Relaxed surfaces of Se3Bi4As2 (P-3m1)

Miller indices refer to the conventional cell with roughly a = 4.2 Å, c = 16.5 Å. A slab's termination, or an adsorbate's site, needn't be the most stable one. Unless it was free, the lattice is the bulk crystal's, which may come from another functional.

A (0001) slab (2 As, 4 Bi and 3 Se atoms), relaxed in r2SCAN+rVV10:
9
Lattice="4.1736 0 0 -2.0868 3.6145 0 0 0 28.4424" pbc="T T F"
Se 2.087 1.205 7.233
Bi 0 0 8.753
As 0 2.41 10.717
Bi 2.087 1.205 12.288
Se 0 0 14.221
Bi 0 2.41 16.155
As 2.087 1.205 17.726
Bi 0 0 19.689
Se 0 2.41 21.21
